Relaxed structures from a DFT study of Bi on As's site at the Ga core of the 90° Shockley partial in GaAs (F-43m)

They can include metastable forms and reference structures, such as a clean host or a free molecule. Learned potentials proposed many of the starting structures, and made any amorphous part.

The defect in the perfect supercell (As287BiGa288), relaxed in r2SCAN:
576
Lattice="20.8284 -19.6372 0 20.8284 19.6372 0 0 0 16.0337" pbc="T T T"
As 20.832 -17.179 0
Ga 23.145 -16.363 0.001
As 16.2 -13.905 0.001
As 23.143 -13.909 0
Ga 18.515 -13.089 0
Ga 25.456 -13.092 0.001
As 11.571 -10.635 -0.001
As 18.513 -10.635 0
As 25.454 -10.638 0.001
Ga 13.885 -9.818 0
Ga 20.828 -9.818 0
Ga 27.767 -9.821 0.001
As 13.885 -7.364 0
As 20.827 -7.364 0
As 27.768 -7.365 0.001
Ga 9.257 -6.545 0
Ga 16.199 -6.546 0
Ga 23.14 -6.546 0
Ga 30.085 -6.549 0.005
As 9.258 -4.091 0
As 16.198 -4.092 -0.001
As 23.137 -4.091 -0.001
As 30.036 -4.09 0.028
As 37.079 -4.091 0.025
Ga 4.633 -3.272 0
Ga 11.572 -3.273 0
Ga 18.512 -3.274 -0.001
Ga 25.449 -3.272 -0.001
As 4.63 -0.818 0
As 11.572 -0.819 0
As 18.514 -0.821 -0.001
As 25.454 -0.818 0
As 32.382 -0.772 0.027
As 39.351 -0.815 0
Ga 0.007 0.003 0.001
Ga 6.944 -0.001 0
Ga 13.886 -0.002 0
Ga 20.827 -0.001 -0.001
Ga 27.767 0.003 0.003
Ga 34.717 0.002 0.005
As 6.943 2.453 0
As 13.886 2.452 0
As 20.828 2.454 -0.001
As 27.769 2.457 0
As 34.714 2.458 0.001
Ga 9.257 3.269 0.001
Ga 16.201 3.267 -0.001
Ga 23.142 3.273 -0.001
Ga 30.082 3.28 -0.001
Ga 37.029 3.278 0.001
As 9.256 5.722 0
As 16.202 5.72 0
As 23.142 5.727 -0.001
As 30.083 5.733 -0.001
Ga 11.571 6.538 0.001
Ga 18.515 6.543 0
Ga 25.456 6.547 -0.001
Ga 32.399 6.548 0
As 11.571 8.99 0
As 18.516 8.998 0
As 25.457 9.001 -0.001
Ga 13.898 9.781 0.02
Ga 20.829 9.818 -0.001
Ga 27.77 9.822 -0.001
As 13.902 12.225 0.025
As 20.831 12.273 0
As 27.771 12.275 0
Ga 23.145 13.092 0
As 23.149 15.546 0.001
Ga 18.553 16.365 0.02
Ga 32.309 -3.208 0.148
Ga 19.672 -16.363 2.004
As 19.671 -13.909 2.004
As 26.614 -13.91 2.004
Ga 15.042 -13.088 2.005
Ga 21.985 -13.092 2.004
As 15.042 -10.634 2.004
As 21.983 -10.638 2.005
As 28.927 -10.639 2.004
Ga 10.414 -9.817 2.003
Ga 17.356 -9.818 2.004
Ga 24.296 -9.82 2.005
As 10.414 -7.363 2.004
As 17.356 -7.364 2.004
As 24.295 -7.366 2.005
As 31.24 -7.368 2.007
Ga 33.552 -6.551 2.005
Ga 12.728 -6.545 2.004
Ga 19.669 -6.546 2.004
Ga 26.608 -6.547 2.005
As 5.789 -4.09 2.004
As 12.728 -4.091 2.003
As 19.668 -4.093 2.003
As 26.584 -4.092 2.015
As 33.557 -4.091 2.048
Ga 8.102 -3.273 2.004
Ga 15.041 -3.274 2.003
Ga 21.98 -3.273 2.003
Ga 28.888 -3.271 2.024
Ga 35.874 -3.267 2.005
As 1.163 -0.817 2.006
As 8.101 -0.819 2.004
As 15.043 -0.82 2.004
As 21.983 -0.819 2.004
As 28.922 -0.814 2.009
As 35.874 -0.814 2.007
Ga 3.476 0.002 2.005
Ga 10.415 -0.002 2.004
Ga 17.357 -0.003 2.003
Ga 24.297 0.001 2.004
Ga 31.227 0.037 2.023
Ga 38.191 0.002 2.003
As 3.474 2.456 2.005
As 10.415 2.452 2.005
As 17.358 2.451 2.004
As 24.299 2.455 2.003
As 31.233 2.483 2.015
As 38.186 2.456 2.004
Ga 5.787 3.273 2.004
Ga 12.729 3.268 2.005
Ga 19.671 3.271 2.003
Ga 26.612 3.275 2.004
Ga 33.556 3.279 2.005
As 12.73 5.721 2.006
As 19.672 5.726 2.004
As 26.613 5.73 2.003
As 33.556 5.732 2.005
Ga 8.1 6.544 2.004
Ga 15.048 6.526 2.011
Ga 21.985 6.545 2.003
Ga 28.926 6.55 2.003
As 15.054 8.975 2.019
As 21.986 9 2.003
As 28.927 9.004 2.003
Ga 10.415 9.813 2.003
Ga 17.361 9.814 2.006
Ga 24.3 9.819 2.003
As 17.361 12.271 2.005
As 24.302 12.274 2.004
Ga 19.677 13.089 2.006
Ga 26.615 13.094 2.004
As 19.698 15.544 2.019
Ga 22.005 16.366 2.011
As 20.829 -17.182 4.008
Ga 23.144 -16.364 4.008
As 16.199 -13.909 4.008
As 23.143 -13.91 4.008
Ga 18.513 -13.091 4.008
Ga 25.457 -13.092 4.008
As 11.57 -10.634 4.008
As 18.512 -10.637 4.008
As 25.456 -10.637 4.008
Ga 13.884 -9.817 4.008
Ga 20.826 -9.82 4.009
Ga 27.77 -9.819 4.008
As 13.885 -7.363 4.008
As 20.825 -7.365 4.008
As 27.768 -7.364 4.009
Ga 9.258 -6.545 4.008
Ga 16.198 -6.546 4.008
Ga 23.138 -6.547 4.009
Ga 30.082 -6.543 4.01
As 9.26 -4.091 4.007
As 16.197 -4.092 4.007
As 23.128 -4.092 4.012
As 30.079 -4.088 4.011
As 37.033 -4.091 4.007
Ga 4.638 -3.271 4.011
Ga 11.573 -3.273 4.008
Ga 18.51 -3.275 4.006
Ga 25.437 -3.271 4.016
Ga 32.396 -3.271 4.032
As 4.632 -0.817 4.009
As 11.572 -0.819 4.008
As 18.513 -0.822 4.007
As 25.45 -0.816 4.01
As 32.394 -0.813 4.011
As 39.345 -0.818 4.009
Ga 0.003 0 4.008
Ga 6.946 0.001 4.009
Ga 13.886 -0.003 4.008
Ga 20.826 -0.001 4.008
Ga 27.764 0.005 4.011
Ga 34.71 0.002 4.01
As 6.944 2.455 4.009
As 13.887 2.451 4.009
As 20.828 2.453 4.007
As 27.767 2.46 4.01
As 34.712 2.457 4.009
Ga 9.259 3.272 4.008
Ga 16.203 3.264 4.011
Ga 23.141 3.273 4.007
Ga 30.076 3.291 4.016
Ga 37.027 3.274 4.008
As 9.258 5.727 4.008
As 16.205 5.716 4.013
As 23.143 5.728 4.007
As 30.081 5.741 4.012
Ga 11.573 6.543 4.008
Ga 18.516 6.543 4.009
Ga 25.456 6.548 4.007
Ga 32.398 6.55 4.009
As 11.572 8.998 4.009
As 18.518 8.997 4.01
As 25.457 9.002 4.007
Ga 13.888 9.813 4.009
Ga 20.832 9.816 4.009
Ga 27.77 9.823 4.006
As 13.887 12.269 4.007
As 20.832 12.271 4.01
As 27.772 12.276 4.007
Ga 16.202 13.09 4.008
Ga 23.146 13.091 4.009
As 23.155 15.546 4.014
Ga 18.52 16.364 4.009
Ga 19.672 -16.364 6.012
As 19.671 -13.91 6.012
As 26.614 -13.91 6.012
Ga 15.041 -13.091 6.012
Ga 21.985 -13.092 6.012
As 15.041 -10.636 6.012
As 21.984 -10.637 6.012
As 28.928 -10.637 6.012
Ga 10.413 -9.815 6.012
Ga 17.355 -9.819 6.012
Ga 24.298 -9.819 6.012
As 10.414 -7.362 6.012
As 17.354 -7.365 6.012
As 24.297 -7.365 6.012
As 31.242 -7.364 6.012
Ga 12.728 -6.545 6.012
Ga 19.668 -6.547 6.012
Ga 26.61 -6.545 6.012
Ga 33.558 -6.55 6.012
As 5.795 -4.09 6.012
As 12.729 -4.091 6.012
As 19.661 -4.093 6.012
As 26.605 -4.09 6.012
As 33.561 -4.094 6.012
Ga 8.106 -3.272 6.012
Ga 15.042 -3.274 6.012
Ga 21.971 -3.273 6.012
Ga 28.92 -3.271 6.012
Ga 35.875 -3.272 6.012
As 1.16 -0.818 6.012
As 8.103 -0.818 6.012
As 15.043 -0.821 6.012
As 21.98 -0.819 6.012
As 28.924 -0.815 6.012
As 35.871 -0.818 6.012
Ga 3.474 0.001 6.012
Ga 10.416 0 6.012
Ga 17.358 -0.006 6.012
Ga 24.293 0.003 6.012
Ga 31.238 0.007 6.012
Ga 38.186 0.001 6.012
As 17.361 2.446 6.012
As 3.473 2.455 6.012
As 10.416 2.454 6.012
As 24.296 2.457 6.012
As 31.238 2.462 6.012
As 38.185 2.455 6.012
Ga 5.787 3.273 6.012
Ga 12.73 3.27 6.012
Ga 19.672 3.27 6.012
Ga 26.608 3.278 6.012
Ga 33.554 3.276 6.012
As 12.73 5.725 6.012
As 19.674 5.725 6.012
As 26.611 5.732 6.012
As 33.555 5.73 6.012
Ga 8.101 6.545 6.012
Ga 15.045 6.541 6.012
Ga 21.987 6.544 6.012
Ga 28.922 6.559 6.012
As 15.046 8.996 6.012
As 21.989 8.998 6.012
As 28.925 9.01 6.012
Ga 10.414 9.818 6.012
Ga 17.359 9.817 6.012
Ga 24.302 9.819 6.012
As 17.359 12.272 6.012
As 24.303 12.273 6.012
Ga 19.674 13.091 6.012
Ga 26.617 13.093 6.012
As 19.676 15.546 6.012
Ga 21.991 16.365 6.013
As 20.829 -17.182 8.017
Ga 23.144 -16.364 8.016
As 16.199 -13.909 8.016
As 23.143 -13.91 8.016
Ga 18.513 -13.091 8.016
Ga 25.457 -13.092 8.016
As 11.57 -10.634 8.016
As 18.512 -10.637 8.016
As 25.456 -10.637 8.016
Ga 13.885 -9.817 8.016
Ga 20.826 -9.82 8.016
Ga 27.77 -9.819 8.016
As 13.885 -7.363 8.017
As 20.825 -7.365 8.016
As 27.768 -7.364 8.016
Ga 9.258 -6.545 8.017
Ga 16.198 -6.546 8.017
Ga 23.138 -6.547 8.016
Ga 30.082 -6.543 8.014
As 9.26 -4.091 8.017
As 16.197 -4.092 8.017
As 23.128 -4.092 8.013
As 30.079 -4.088 8.014
As 37.033 -4.091 8.017
Ga 4.638 -3.271 8.014
Ga 11.573 -3.273 8.017
Ga 18.51 -3.275 8.018
Ga 25.437 -3.271 8.008
Ga 32.396 -3.271 7.992
As 4.632 -0.817 8.016
As 11.572 -0.819 8.017
As 18.513 -0.822 8.018
As 25.45 -0.816 8.014
As 32.395 -0.813 8.014
As 39.345 -0.818 8.016
Ga 0.003 0 8.016
Ga 6.946 0.001 8.016
Ga 13.886 -0.003 8.016
Ga 20.826 -0.001 8.017
Ga 27.764 0.005 8.014
Ga 34.71 0.002 8.014
As 6.944 2.455 8.016
As 13.887 2.451 8.016
As 20.828 2.453 8.017
As 27.767 2.46 8.014
As 34.712 2.457 8.016
Ga 9.258 3.272 8.016
Ga 16.203 3.264 8.014
Ga 23.141 3.273 8.018
Ga 30.077 3.291 8.008
Ga 37.028 3.273 8.016
As 9.258 5.726 8.016
As 16.205 5.716 8.011
As 23.143 5.728 8.018
As 30.081 5.741 8.013
Ga 11.573 6.543 8.016
Ga 18.516 6.542 8.015
Ga 25.456 6.548 8.017
Ga 32.398 6.55 8.016
As 11.572 8.998 8.016
As 18.518 8.997 8.015
As 25.457 9.002 8.018
Ga 13.888 9.813 8.015
Ga 20.832 9.816 8.015
Ga 27.77 9.823 8.018
As 13.887 12.269 8.017
As 20.832 12.271 8.015
As 27.772 12.276 8.018
Ga 16.202 13.09 8.017
Ga 23.146 13.091 8.016
As 23.155 15.546 8.011
Ga 18.52 16.364 8.015
Ga 19.672 -16.363 10.021
As 19.671 -13.909 10.02
As 26.614 -13.91 10.02
Ga 15.042 -13.088 10.02
Ga 21.985 -13.092 10.02
As 15.042 -10.634 10.02
As 21.983 -10.638 10.02
As 28.927 -10.639 10.021
Ga 10.414 -9.817 10.021
Ga 17.356 -9.818 10.02
Ga 24.296 -9.82 10.02
As 10.414 -7.363 10.021
As 17.356 -7.364 10.021
As 24.295 -7.366 10.02
As 31.24 -7.368 10.017
Ga 33.552 -6.551 10.02
Ga 12.728 -6.545 10.021
Ga 19.669 -6.546 10.021
Ga 26.608 -6.547 10.019
As 5.789 -4.09 10.021
As 12.728 -4.092 10.021
As 19.668 -4.093 10.021
As 26.585 -4.092 10.01
As 33.557 -4.091 9.976
Ga 8.102 -3.273 10.021
Ga 15.041 -3.274 10.021
Ga 21.98 -3.273 10.021
Ga 28.889 -3.271 10.001
Ga 35.874 -3.267 10.02
As 1.163 -0.817 10.019
As 8.101 -0.819 10.021
As 15.043 -0.82 10.021
As 21.983 -0.819 10.021
As 28.922 -0.814 10.015
As 35.874 -0.814 10.017
Ga 3.476 0.002 10.02
Ga 10.415 -0.002 10.02
Ga 17.357 -0.003 10.021
Ga 24.297 0.001 10.02
Ga 31.228 0.037 10.001
Ga 38.191 0.002 10.021
As 3.474 2.456 10.02
As 10.415 2.452 10.02
As 17.358 2.451 10.021
As 24.299 2.455 10.021
As 31.234 2.483 10.01
As 38.186 2.456 10.021
Ga 5.787 3.273 10.02
Ga 12.729 3.268 10.02
Ga 19.671 3.271 10.021
Ga 26.612 3.275 10.02
Ga 33.556 3.279 10.019
As 12.73 5.721 10.019
As 19.672 5.726 10.021
As 26.613 5.73 10.021
As 33.556 5.732 10.02
Ga 8.1 6.544 10.021
Ga 15.048 6.526 10.013
Ga 21.986 6.546 10.021
Ga 28.926 6.55 10.021
As 15.054 8.975 10.005
As 21.986 9 10.021
As 28.927 9.004 10.022
Ga 10.415 9.813 10.021
Ga 17.361 9.814 10.018
Ga 24.3 9.819 10.021
As 17.361 12.271 10.02
As 24.302 12.274 10.021
Ga 19.676 13.089 10.018
Ga 26.615 13.094 10.021
As 19.698 15.544 10.006
Ga 22.005 16.366 10.014
Ga 32.309 -3.209 11.876
As 20.832 -17.179 12.024
Ga 23.145 -16.363 12.024
As 16.2 -13.905 12.024
As 23.143 -13.909 12.024
Ga 18.515 -13.089 12.024
Ga 25.456 -13.092 12.024
As 11.571 -10.635 12.025
As 18.513 -10.635 12.025
As 25.454 -10.638 12.024
Ga 13.885 -9.818 12.025
Ga 20.828 -9.818 12.025
Ga 27.767 -9.821 12.024
As 13.885 -7.364 12.025
As 20.827 -7.364 12.025
As 27.768 -7.365 12.024
Ga 9.257 -6.545 12.025
Ga 16.199 -6.546 12.025
Ga 23.14 -6.546 12.025
Ga 30.085 -6.55 12.019
As 9.258 -4.091 12.025
As 16.198 -4.092 12.025
As 23.137 -4.091 12.025
As 30.036 -4.09 11.997
As 37.08 -4.091 11.999
Ga 4.633 -3.272 12.025
Ga 11.572 -3.273 12.025
Ga 18.512 -3.274 12.025
Ga 25.449 -3.272 12.025
As 4.63 -0.818 12.025
As 11.572 -0.819 12.025
As 18.514 -0.821 12.025
As 25.454 -0.818 12.024
As 32.382 -0.772 11.997
As 39.351 -0.815 12.024
Ga 0.007 0.003 12.023
Ga 6.944 -0.001 12.025
Ga 13.886 -0.002 12.025
Ga 20.827 -0.001 12.025
Ga 27.767 0.003 12.021
Ga 34.717 0.002 12.019
As 6.943 2.453 12.025
As 13.886 2.452 12.025
As 20.828 2.454 12.025
As 27.769 2.457 12.024
As 34.714 2.458 12.024
Ga 9.257 3.269 12.024
Ga 16.201 3.267 12.025
Ga 23.142 3.273 12.025
Ga 30.082 3.28 12.025
Ga 37.029 3.278 12.024
As 9.256 5.722 12.024
As 16.202 5.72 12.024
As 23.142 5.727 12.025
As 30.083 5.733 12.026
Ga 11.571 6.538 12.023
Ga 18.515 6.543 12.024
Ga 25.456 6.547 12.025
Ga 32.399 6.548 12.025
As 11.571 8.99 12.024
As 18.516 8.998 12.024
As 25.457 9.001 12.025
Ga 13.898 9.781 12.005
Ga 20.829 9.818 12.025
Ga 27.77 9.822 12.025
As 13.902 12.224 11.999
As 20.831 12.273 12.024
As 27.771 12.275 12.025
Ga 16.206 13.087 12.028
Ga 23.145 13.092 12.025
As 23.149 15.547 12.024
Ga 18.554 16.365 12.005
Ga 19.684 -16.35 14.029
As 19.677 -13.899 14.029
As 26.606 -13.919 14.029
Ga 15.042 -13.09 14.029
Ga 21.99 -13.085 14.029
As 28.909 -10.66 14.029
As 15.042 -10.636 14.029
As 21.987 -10.633 14.029
Ga 10.414 -9.817 14.029
Ga 17.356 -9.818 14.029
Ga 24.3 -9.817 14.029
As 10.414 -7.363 14.029
As 17.356 -7.364 14.029
As 24.299 -7.363 14.029
As 31.211 -7.412 14.029
Ga 33.557 -6.736 14.029
Ga 12.728 -6.545 14.029
Ga 19.67 -6.546 14.029
Ga 26.613 -6.545 14.029
As 5.789 -4.09 14.029
As 12.728 -4.091 14.029
As 19.668 -4.092 14.029
As 26.609 -4.09 14.029
Bi 33.559 -4.092 14.029
Ga 8.102 -3.272 14.029
Ga 15.042 -3.274 14.029
Ga 21.98 -3.273 14.029
Ga 28.922 -3.266 14.029
Ga 36.051 -3.209 14.029
As 1.16 -0.818 14.029
As 8.101 -0.819 14.029
As 15.043 -0.82 14.029
As 21.984 -0.819 14.029
As 28.922 -0.814 14.029
As 35.905 -0.773 14.029
Ga 3.473 -0.001 14.029
Ga 10.415 -0.001 14.029
Ga 17.357 -0.003 14.029
Ga 24.298 0.001 14.029
Ga 31.234 0.004 14.029
Ga 38.212 0.035 14.029
As 3.47 2.452 14.029
As 10.414 2.452 14.029
As 17.358 2.45 14.029
As 24.299 2.455 14.029
As 31.24 2.46 14.029
As 38.2 2.481 14.029
Ga 5.783 3.266 14.029
Ga 12.729 3.269 14.029
Ga 19.671 3.271 14.029
Ga 26.612 3.274 14.029
Ga 33.556 3.275 14.029
As 12.729 5.723 14.029
As 19.672 5.726 14.029
As 26.613 5.729 14.029
As 33.556 5.729 14.029
Ga 8.091 6.528 14.029
Ga 15.045 6.537 14.029
Ga 21.985 6.545 14.029
Ga 28.926 6.551 14.029
As 15.044 8.989 14.029
As 21.986 9 14.029
As 28.927 9.004 14.029
Ga 10.39 9.781 14.029
Ga 17.357 9.812 14.029
Ga 24.3 9.819 14.029
As 17.363 12.268 14.029
As 24.301 12.274 14.029
Ga 19.677 13.093 14.029
Ga 26.615 13.093 14.029
As 19.681 15.547 14.029
Ga 21.993 16.364 14.029
Ga 16.206 13.087 16.03
